Relaxed structures from a DFT study of gaseous BH2Br; name: bromoborane

They can include metastable forms and fragments. An ion may have rearranged or come apart. Learned potentials proposed many of the starting structures.

The cation of BH2Br (1 B, 1 Br and 2 H atoms, charge +1, doublet), relaxed in ωB97X-D3(BJ):
4
pbc="F F F"
B 0.192 0.082 -0.027
H 0.312 0.825 -0.957
H 1.019 -0.254 0.77
Br -1.523 -0.654 0.213

The anion of BH2Br (1 B, 1 Br and 2 H atoms, charge -1, doublet), relaxed in ωB97X-D3(BJ):
4
pbc="F F F"
B 0.308 -0.071 -0.152
H 0.353 0.875 -0.898
H 0.977 -0.143 0.849
Br -1.637 -0.661 0.201
